Relaxed structures from a DFT study of a free-standing (100) film of 5 cation layers cut from tetragonal (P42/nmc) Hf0.5Zr0.5O2; indexed on a 3.6 × 3.6 × 5.2 Å cell, Hf and Zr in alternate planes, bare

They can include metastable forms, forms that only their symmetry keeps from distorting, and reference structures, such as a clean host or a free molecule. Many lattices were held, and may come from another functional. Learned potentials proposed many of the starting structures, and made any amorphous part.

A film (5 Hf, 20 O and 5 Zr atoms), relaxed in r2SCAN+rVV10:
30
Lattice="5.1805 0 0 0 7.1601 0 0 0 21.4" pbc="T T F"
O 3.609 1.743 7.046
O 1.157 1.789 6.989
O 1.183 5.369 7.128
O 3.646 5.417 7.148
Zr 2.301 3.581 7.331
Hf 2.354 7.148 7.362
Hf 4.926 1.787 8.588
Zr 5.005 5.369 8.805
O 3.625 0.027 8.924
O 1 0.11 8.909
O 0.99 3.467 8.915
O 3.604 3.556 8.872
O 1.666 5.36 10.411
Zr 2.534 0.001 10.7
O 4.222 1.847 10.652
Hf 2.597 3.581 10.699
O 4.223 5.312 10.748
O 1.666 1.801 10.989
O 3.604 3.605 12.526
O 0.989 3.692 12.486
O 0.999 7.049 12.49
O 3.624 7.134 12.477
Zr 5.004 1.792 12.596
Hf 4.925 5.373 12.812
Hf 2.351 0.011 14.037
Zr 2.302 3.577 14.069
O 3.644 1.747 14.251
O 1.182 1.788 14.272
O 1.156 5.372 14.411
O 3.608 5.417 14.354
